Relaxed structures: Pnma NiGe(001) on R-3m NaInS2(10-14)

5 cells of NiGe(001) on 3 of NaInS2(10-14), with [120] along [3-2-1-1]; the film is strained by +1.2% and −2.0% in the plane and +0.7% along its normal. The learned potential PET-MAD placed the film on the substrate, for up to three pairs of terminations. DFT then relaxed up to 6 Å on each side of the interface, with the rest of the substrate held and the rest of the film rigid, and the same atoms of each slab alone.

The interface (40 Ge, 21 In, 21 Na, 40 Ni and 42 S atoms), relaxed in r2SCAN+rVV10:
164
Lattice="3.8076 7.9018 0 -7.6152 7.9018 0 0 0 43.2" pbc="T T F"
S -5.707 6.941 6.939
S -1.899 6.941 6.939
S 1.908 6.941 6.939
Na -3.805 4.764 7.099
Na 0.003 4.764 7.099
Na -3.805 12.666 7.099
S -1.905 2.556 7.237
S -5.713 10.458 7.237
S -1.905 10.458 7.237
In 0.003 0.693 7.374
In -3.805 8.595 7.374
In 0.003 8.595 7.374
Na -5.711 6.601 9.848
Na -1.904 6.601 9.848
Na 1.904 6.601 9.848
S 0 0.837 9.91
In -1.904 2.686 9.887
S -3.807 8.739 9.91
S 0 8.739 9.91
In -5.711 10.588 9.887
In -1.904 10.588 9.887
S -3.808 4.488 9.979
S 0 4.488 9.979
S -3.808 12.389 9.979
S -1.904 2.686 12.546
S -5.711 10.588 12.546
S -1.904 10.588 12.546
Na 0 0.563 12.645
In -3.808 4.514 12.645
In 0 4.514 12.645
Na -3.808 8.465 12.645
Na 0 8.465 12.645
In -3.808 12.416 12.645
S -5.711 6.342 12.744
S -1.904 6.342 12.744
S 1.904 6.342 12.744
S -3.808 4.521 15.286
S 0 4.521 15.286
S -3.808 12.423 15.286
Na -1.904 2.398 15.385
In -5.711 6.349 15.385
In -1.904 6.349 15.385
In 1.904 6.349 15.385
Na -5.711 10.299 15.385
Na -1.904 10.299 15.385
S 0 0.275 15.483
S -3.808 8.176 15.483
S 0 8.176 15.483
S -5.711 6.355 18.026
S -1.904 6.355 18.026
S 1.904 6.355 18.026
In 0 0.281 18.125
Na -3.808 4.232 18.125
Na 0 4.232 18.125
In -3.808 8.183 18.125
In 0 8.183 18.125
Na -3.808 12.134 18.125
S -1.904 2.109 18.223
S -5.711 10.011 18.223
S -1.904 10.011 18.223
S -0.003 0.226 20.712
S -0.017 8.213 20.738
In -1.874 2.134 20.836
S -3.83 8.2 20.766
In -5.751 9.993 20.814
In -1.906 10.013 20.814
Na -1.814 6.048 20.861
Na 1.824 6.045 20.938
Na -5.739 6.079 20.925
S -3.848 4.021 21.017
S -3.842 11.843 20.963
S 0.062 3.871 21.119
S 1.828 9.849 23.335
Na 3.791 7.907 23.422
S -1.997 10.01 23.476
In -3.751 11.897 23.528
In -3.761 4.095 23.585
Na -3.762 7.733 23.577
S -5.653 9.913 23.627
S -1.673 5.929 23.655
Na 0.016 8.006 23.841
S 1.959 5.57 24.038
S -2.086 13.758 24.015
In -0.148 3.532 24.109
Ge -0.825 5.798 25.892
Ge -5.688 8.957 25.877
Ge -2.585 9.825 25.913
Ge 2.639 6.879 25.974
Ge -3.454 3.81 26.146
Ni -2.627 14.573 26.175
Ni 1.427 4.918 26.42
Ni -1.089 3.508 26.576
Ni -3.755 7.902 26.653
Ni -0.481 9.567 26.775
Ni -0.156 0.898 26.925
Ni 0.645 7.346 27.059
Ni -4.434 10.511 27.121
Ni -1.821 11.713 27.16
Ni -2.532 5.597 27.382
Ge 0.874 2.979 27.63
Ge -3.905 12.738 27.564
Ge -4.775 6.065 27.683
Ge -1.637 7.767 27.723
Ge 1.6 9.539 27.693
Ge -7.024 7.393 28.631
Ge 1.303 5.78 28.688
Ge -3.965 8.917 28.801
Ge -1.647 4.119 28.853
Ge -0.955 10.45 28.895
Ni -3.949 4.764 29.425
Ni -0.878 6.362 29.437
Ni 2.199 7.97 29.363
Ni -6.142 9.566 29.433
Ni -3.173 11.16 29.368
Ni -4.298 13.537 29.908
Ni 0.357 4.026 30.032
Ni -5.107 7.154 29.974
Ni 1.071 10.294 30.044
Ni -2.011 8.703 30.079
Ge -0.517 1.785 30.666
Ge -2.882 6.497 30.663
Ge 0.227 8.073 30.673
Ge -5.078 11.296 30.678
Ge -2.117 12.842 30.666
Ge -3.484 3.897 31.661
Ge -0.438 5.477 31.661
Ge 2.608 7.057 31.661
Ge -5.768 8.638 31.661
Ge -2.722 10.218 31.661
Ni -1.277 3.254 32.308
Ni 1.769 4.835 32.308
Ni -3.562 7.995 32.308
Ni -0.516 9.576 32.308
Ni -2.8 14.317 32.308
Ni -0.122 0.868 32.945
Ni -2.407 5.609 32.945
Ni 0.639 7.19 32.945
Ni -4.691 10.35 32.945
Ni -1.645 11.931 32.945
Ge 0.712 3.078 33.536
Ge -4.619 6.239 33.536
Ge -1.573 7.819 33.536
Ge 1.473 9.4 33.536
Ge -3.858 12.561 33.536
Ge -1.697 4.147 34.633
Ge 1.349 5.727 34.633
Ge -7.028 7.307 34.633
Ge -3.982 8.888 34.633
Ge -0.936 10.468 34.633
Ni -3.9 4.76 35.174
Ni -0.854 6.341 35.174
Ni 2.192 7.921 35.174
Ni -6.185 9.501 35.174
Ni -3.139 11.082 35.174
Ni 0.323 3.918 35.747
Ni -5.008 7.079 35.747
Ni -1.962 8.659 35.747
Ni 1.084 10.24 35.747
Ni -4.246 13.4 35.747
Ge -0.555 1.788 36.311
Ge -2.84 6.529 36.311
Ge 0.206 8.11 36.311
Ge -5.124 11.271 36.311
Ge -2.078 12.851 36.311

The strained slab of Pnma NiGe(001) alone (40 Ge and 40 Ni atoms), relaxed in r2SCAN+rVV10:
80
Lattice="3.8076 7.9018 0 -7.6152 7.9018 0 0 0 24" pbc="T T F"
Ge 2.69 6.715 6.702
Ge -2.656 9.79 6.692
Ge -0.514 5.747 6.827
Ge -5.886 8.825 6.836
Ge -3.535 3.9 6.956
Ni -1.204 3.509 7.519
Ni 1.517 4.821 7.517
Ni -3.85 7.89 7.541
Ni -0.488 9.63 7.486
Ni -2.715 14.503 7.463
Ni -1.904 11.715 7.945
Ni -0.353 0.713 7.951
Ni 0.848 7.369 7.994
Ni -4.486 10.433 7.989
Ni -2.43 5.623 8.13
Ge -1.598 7.799 8.445
Ge 0.766 2.857 8.467
Ge -4.677 5.991 8.561
Ge 1.501 9.595 8.64
Ge -3.941 12.679 8.55
Ge -1.677 4.168 9.735
Ge 1.328 5.784 9.653
Ge -3.979 8.895 9.66
Ge -0.976 10.449 9.657
Ge -3.257 15.222 9.656
Ni -3.927 4.748 10.326
Ni -0.87 6.418 10.263
Ni 2.163 7.981 10.29
Ni -6.186 9.522 10.305
Ni -3.177 11.119 10.274
Ni 0.314 4.014 10.935
Ni -5.074 7.143 10.904
Ni -2.017 8.726 10.935
Ni 1.016 10.309 10.938
Ni -4.313 13.467 10.915
Ge -0.555 1.79 11.559
Ge -2.848 6.511 11.552
Ge 0.197 8.088 11.573
Ge -5.118 11.243 11.576
Ge -2.105 12.822 11.569
Ge -3.5 3.89 12.56
Ge -0.454 5.47 12.56
Ge 2.592 7.051 12.56
Ge -5.784 8.631 12.56
Ge -2.738 10.211 12.56
Ni -1.293 3.248 13.208
Ni 1.753 4.828 13.208
Ni -3.578 7.989 13.208
Ni -0.532 9.569 13.208
Ni -2.817 14.31 13.208
Ni -0.138 0.861 13.845
Ni -2.423 5.602 13.845
Ni 0.623 7.183 13.845
Ni -4.707 10.344 13.845
Ni -1.661 11.924 13.845
Ge 0.696 3.072 14.435
Ge -4.635 6.232 14.435
Ge -1.589 7.813 14.435
Ge 1.457 9.393 14.435
Ge -3.874 12.554 14.435
Ge -1.713 4.14 15.532
Ge 1.333 5.72 15.532
Ge -3.998 8.881 15.532
Ge -0.952 10.461 15.532
Ge -3.236 15.202 15.532
Ni -3.917 4.753 16.073
Ni -0.87 6.334 16.073
Ni 2.176 7.914 16.073
Ni -6.201 9.495 16.073
Ni -3.155 11.075 16.073
Ni 0.307 3.911 16.646
Ni -5.024 7.072 16.646
Ni -1.978 8.653 16.646
Ni 1.068 10.233 16.646
Ni -4.263 13.394 16.646
Ge -0.571 1.782 17.21
Ge -2.856 6.523 17.21
Ge 0.19 8.103 17.21
Ge -5.141 11.264 17.21
Ge -2.094 12.844 17.21
